Relaxed structures: I4/mmm In(110) on P213 CoSi(100)

9 cells of In(110) on 5 of CoSi(100), with [1-1-1] along [012]; the film is strained by −1.4% and −2.3% in the plane and +4.2% along its normal. The learned potential PET-MAD placed the film on the substrate, for up to three pairs of terminations. DFT then relaxed up to 6 Å on each side of the interface, with the rest of the substrate held and the rest of the film rigid, and the same atoms of each slab alone.

The interface (Co60In45Si60), relaxed in r2SCAN+rVV10:
165
Lattice="4.3759 8.7518 0 -8.7518 4.3759 0 0 0 38.4" pbc="T T F"
Si -1.705 2.561 7.488
Si -6.081 6.937 7.488
Si -1.705 6.937 7.488
Si 2.671 6.937 7.488
Si -1.705 11.313 7.488
Co 0.474 1.757 7.554
Co -3.902 6.132 7.554
Co 0.473 6.132 7.554
Co -3.902 10.508 7.554
Co 0.474 10.508 7.554
Si -3.958 3.941 8.13
Si 0.418 3.941 8.13
Si -3.958 8.317 8.13
Si 0.418 8.317 8.13
Si -3.958 12.693 8.13
Co -6.108 4.793 8.364
Co -1.732 4.793 8.364
Co -6.108 9.169 8.364
Co -1.732 9.169 8.364
Co 2.644 9.169 8.364
Si -0.408 1.772 9.63
Co -2.637 2.651 9.643
Si -4.784 6.148 9.63
Si -0.408 6.148 9.63
Co -7.013 7.027 9.643
Co -2.637 7.027 9.643
Co 1.739 7.027 9.643
Si -4.784 10.524 9.63
Si -0.408 10.524 9.63
Co -2.637 11.402 9.643
Si -6.983 4.781 10.444
Si -2.607 4.781 10.444
Si 1.769 4.781 10.444
Si -2.607 9.157 10.444
Si 1.769 9.157 10.444
Co -4.836 3.902 10.524
Co -0.46 3.902 10.524
Co -4.836 8.278 10.524
Co -0.46 8.278 10.524
Co 3.916 8.278 10.524
Co 0.455 1.722 11.776
Si -1.78 2.591 11.817
Co -3.921 6.098 11.776
Co 0.455 6.098 11.776
Si -6.156 6.967 11.817
Si -1.78 6.967 11.817
Si 2.596 6.967 11.817
Co -3.921 10.474 11.776
Co 0.455 10.474 11.776
Si -1.78 11.343 11.817
Si -3.966 3.966 12.631
Si 0.41 3.966 12.631
Si -3.966 8.342 12.631
Si 0.41 8.342 12.631
Si -3.966 12.718 12.631
Co -6.108 4.832 12.677
Co -1.732 4.832 12.677
Co -6.108 9.207 12.677
Co -1.732 9.207 12.677
Co 2.644 9.207 12.677
Si -0.41 1.778 13.999
Co -2.644 2.644 13.953
Si -4.786 6.154 13.999
Si -0.41 6.154 13.999
Co -7.019 7.019 13.953
Co -2.644 7.019 13.953
Co 1.732 7.019 13.953
Si -4.786 10.53 13.999
Si -0.41 10.53 13.999
Co -2.644 11.395 13.953
Si -6.97 4.782 14.816
Si -2.597 4.784 14.814
Si 1.779 4.784 14.814
Si -2.602 9.161 14.813
Si 1.78 9.157 14.81
Co -4.829 3.917 14.864
Co -0.45 3.919 14.861
Co -4.831 8.294 14.86
Co -0.459 8.295 14.86
Co 3.924 8.294 14.862
Co 0.467 1.721 16.134
Co -3.919 6.102 16.139
Co 0.456 6.101 16.14
Co -3.923 10.478 16.142
Co 0.462 10.475 16.131
Si -1.765 2.597 16.181
Si -6.141 6.97 16.195
Si -1.774 6.968 16.191
Si 2.607 6.971 16.186
Si -1.78 11.352 16.191
Si -3.978 3.973 17.01
Si 0.404 3.963 17.008
Co -1.734 4.83 17.04
Si -3.988 8.339 17.008
Si 0.383 8.334 17
Co -6.114 9.216 17.041
Co -1.738 9.205 17.038
Co 2.638 9.211 17.037
Si -3.979 12.713 17.017
Co -6.112 4.832 17.057
Co -2.643 2.656 18.292
Co -7.02 7.016 18.31
Co -2.664 7.02 18.316
Co 1.698 7.029 18.299
Co -2.659 11.388 18.315
Si -0.374 1.772 18.413
Si -0.393 10.534 18.384
Si -4.782 6.145 18.476
Si -0.433 6.155 18.457
Si -4.816 10.556 18.485
Si -2.725 9.198 19.121
Si 1.659 9.232 19.108
Co -4.876 3.926 19.198
Co -0.502 3.942 19.184
Si -7.059 4.783 19.191
Si -2.671 4.797 19.174
Si 1.69 4.829 19.152
Co -0.5 8.348 19.249
Co -4.89 8.352 19.202
Co 3.849 8.359 19.208
In -1.651 2.203 20.964
In -6.388 6.828 20.993
In -2.1 7.037 21.004
In 1.51 7.226 20.963
In -1.229 10.716 20.998
In -4.733 9.443 21.542
In 0.065 4.631 21.616
In -4.175 4.707 21.601
In -4.068 12.548 21.63
In 0.001 8.669 23.301
In -3.914 7.148 23.695
In -3.128 2.878 23.826
In -2.702 10.212 23.773
In -0.353 1.493 23.885
In -6.226 4.595 23.867
In 1.851 3.948 23.952
In 2.759 7.091 23.968
In -1.19 5.663 24.11
In -0.637 3.504 26.442
In -3.554 4.963 26.442
In -6.472 6.422 26.442
In 0.822 6.422 26.442
In -2.096 7.88 26.442
In -5.013 9.339 26.442
In 2.28 9.339 26.442
In -0.637 10.797 26.442
In -3.554 12.256 26.442
In 0.09 1.309 28.835
In -2.828 2.768 28.835
In -5.745 4.227 28.835
In 1.548 4.227 28.835
In -1.369 5.685 28.835
In -4.286 7.144 28.835
In 3.007 7.144 28.835
In 0.09 8.603 28.835
In -2.828 10.061 28.835
In -0.64 3.5 31.241
In -3.557 4.959 31.241
In -6.474 6.417 31.241
In 0.819 6.417 31.241
In -2.098 7.876 31.241
In -5.015 9.335 31.241
In 2.278 9.335 31.241
In -0.64 10.793 31.241
In -3.557 12.252 31.241

The strained slab of I4/mmm In(110) alone (In45), relaxed in r2SCAN+rVV10:
45
Lattice="4.3759 8.7518 0 -8.7518 4.3759 0 0 0 23.04" pbc="T T F"
In -0.659 3.497 6.469
In -3.58 4.949 6.47
In -6.501 6.4 6.472
In 0.805 6.412 6.472
In -2.115 7.863 6.471
In -5.035 9.315 6.469
In 2.26 9.331 6.47
In -0.662 10.783 6.471
In -3.582 12.235 6.47
In 0.075 1.319 9.023
In -2.839 2.783 9.022
In -5.757 4.24 9.024
In 1.532 4.238 9.023
In -1.383 5.701 9.024
In -4.301 7.159 9.023
In 2.996 7.153 9.023
In 0.081 8.617 9.024
In -2.838 10.073 9.023
In -0.629 3.556 11.521
In -3.546 5.014 11.521
In -6.464 6.473 11.521
In 0.829 6.473 11.521
In -2.088 7.931 11.521
In -5.005 9.39 11.521
In 2.288 9.39 11.521
In -0.629 10.849 11.521
In -3.546 12.307 11.521
In 0.098 1.361 13.914
In -2.82 2.819 13.914
In -5.737 4.278 13.914
In 1.556 4.278 13.914
In -1.361 5.737 13.914
In -4.278 7.195 13.914
In 3.015 7.195 13.914
In 0.098 8.654 13.914
In -2.82 10.113 13.914
In -0.632 3.551 16.32
In -3.549 5.01 16.32
In -6.466 6.469 16.32
In 0.827 6.469 16.32
In -2.09 7.927 16.32
In -5.008 9.386 16.32
In 2.286 9.386 16.32
In -0.632 10.845 16.32
In -3.549 12.303 16.32
